Relaxed surfaces of CuI (C2/m)

Miller indices refer to the conventional cell with roughly a = 15.4 Å, b = 4.1 Å, c = 7.5 Å, beta = 109.9°. A slab's termination, or an adsorbate's site, needn't be the most stable one. Unless it was free, the lattice is the bulk crystal's, which may come from another functional.

A (001) slab (8 Cu and 8 I atoms), relaxed in r2SCAN+rVV10:
16
Lattice="4.0587 0 0 2.0294 7.7056 0 0 0 26.1697" pbc="T T F"
I 4.059 2.538 7.104
I 4.059 6.537 8.288
Cu 4.059 0.434 8.62
Cu 2.029 2.227 8.715
Cu 2.029 0.344 10.383
Cu 4.059 2.122 10.484
I 2.029 3.703 10.838
I 4.059 0.01 11.983
I 4.059 5.086 14.187
I 2.029 1.393 15.332
Cu 4.059 2.974 15.685
Cu 2.029 4.751 15.786
Cu 2.029 2.869 17.455
Cu 4.059 4.662 17.55
I 2.029 6.265 17.881
I 4.059 2.558 19.065

A (100) slab (8 Cu and 8 I atoms), relaxed in r2SCAN+rVV10:
16
Lattice="4.0587 0 0 0 7.4874 0 0 0 25.5591" pbc="T T F"
I 0 4.384 6.917
I 2.029 0.759 7.426
Cu 2.029 5.696 7.899
Cu 0 7.248 8.711
Cu 0 4.84 9.466
Cu 2.029 6.422 10.3
I 2.029 3.892 10.798
I 0 0.264 11.247
I 2.029 1.6 14.312
I 0 5.459 14.761
Cu 0 2.93 15.259
Cu 2.029 4.511 16.093
Cu 2.029 2.103 16.848
Cu 0 3.656 17.66
I 0 1.105 18.133
I 2.029 4.968 18.642

A (20-1) slab (12 Cu and 12 I atoms), relaxed in r2SCAN+rVV10:
24
Lattice="4.0587 0 0 2.0294 8.7276 0 0 0 32.1626" pbc="T T F"
I 2.029 1.615 7.13
Cu 4.059 2.295 8.623
I 4.059 4.769 9.38
Cu 2.029 0.859 9.609
Cu 2.029 3.317 10.125
I 2.029 8.1 10.279
Cu 4.059 1.832 11.093
I 2.029 2.5 12.575
I 4.059 6.241 13.356
Cu 2.029 6.889 14.848
I 4.059 0.618 15.667
Cu 4.059 5.416 15.807
Cu 4.059 7.866 16.356
I 2.029 3.936 16.495
Cu 2.029 6.393 17.315
I 4.059 7.04 18.806
I 4.059 2.054 19.588
Cu 2.029 2.721 21.069
I 2.029 5.181 21.884
Cu 4.059 1.237 22.038
Cu 4.059 3.695 22.554
I 4.059 8.512 22.783
Cu 2.029 2.259 23.54
I 4.059 2.939 25.033

A (40-1) slab (12 Cu and 12 I atoms), relaxed in r2SCAN+rVV10:
24
Lattice="4.0587 0 0 2.0294 14.3209 0 0 0 27.1105" pbc="T T F"
I 2.029 10.496 7.105
Cu 4.059 10.356 8.739
I 4.059 7.011 8.767
Cu 2.029 8.637 8.914
Cu 2.029 10.536 10.554
I 4.059 12.166 10.587
Cu 4.059 8.754 10.686
I 2.029 4.324 11.059
I 2.029 8.66 12.318
I 4.059 0.696 12.448
Cu 2.029 2.318 12.696
Cu 4.059 4.117 12.665
Cu 4.059 2.341 14.446
Cu 2.029 4.141 14.415
I 4.059 5.762 14.662
I 4.059 12.119 14.792
I 2.029 2.134 16.052
Cu 2.029 12.025 16.424
I 2.029 8.613 16.524
Cu 4.059 10.243 16.557
Cu 4.059 12.143 18.197
I 2.029 13.768 18.343
Cu 2.029 10.423 18.371
I 4.059 10.283 20.006

A (201) slab (12 Cu and 12 I atoms), relaxed in r2SCAN+rVV10:
24
Lattice="4.0587 0 0 2.0294 12.438 0 0 0 28.4357" pbc="T T F"
I 2.029 2.497 7.156
Cu 4.059 3.115 8.669
Cu 2.029 1.569 9.574
I 4.059 5.528 9.617
I 4.059 0.052 10.198
Cu 2.029 4.009 10.183
Cu 4.059 2.47 11.094
I 2.029 8.621 11.449
I 2.029 3.087 12.599
Cu 4.059 9.176 12.999
Cu 2.029 7.656 13.85
I 4.059 11.567 13.977
I 4.059 6.157 14.459
Cu 2.029 10.068 14.586
Cu 4.059 8.548 15.436
I 4.059 2.199 15.836
I 2.029 9.103 16.986
Cu 2.029 2.816 17.342
I 2.029 5.234 18.238
Cu 4.059 1.277 18.252
I 4.059 12.195 18.819
Cu 4.059 3.717 18.862
Cu 2.029 2.171 19.767
I 4.059 2.789 21.279

A (401) slab (16 Cu and 16 I atoms), relaxed in r2SCAN+rVV10:
32
Lattice="4.0587 0 0 2.0294 19.0303 0 0 0 27.9697" pbc="T T F"
I 2.029 11.51 7.083
Cu 4.059 12.403 8.452
I 4.059 14.948 8.947
Cu 2.029 11.046 9.63
Cu 2.029 13.557 9.777
I 2.029 18.384 10.041
I 4.059 9.673 10.529
Cu 4.059 12.217 10.952
Cu 2.029 0.124 11.496
I 2.029 2.657 12.018
I 2.029 13.094 12.322
I 4.059 6.169 12.536
Cu 2.029 17.826 12.568
Cu 4.059 1.3 12.898
I 4.059 16.476 13.459
Cu 2.029 6.991 13.966
Cu 4.059 18.999 14.003
I 2.029 9.514 14.511
Cu 4.059 5.66 15.072
I 4.059 0.79 15.434
Cu 4.059 8.164 15.402
I 4.059 12.897 15.648
I 2.029 4.303 15.952
Cu 2.029 6.836 16.474
Cu 2.029 13.774 17.017
I 2.029 16.317 17.44
I 4.059 7.607 17.929
Cu 4.059 12.433 18.193
Cu 4.059 14.944 18.34
I 2.029 11.042 19.023
Cu 2.029 13.588 19.517
I 4.059 14.48 20.887
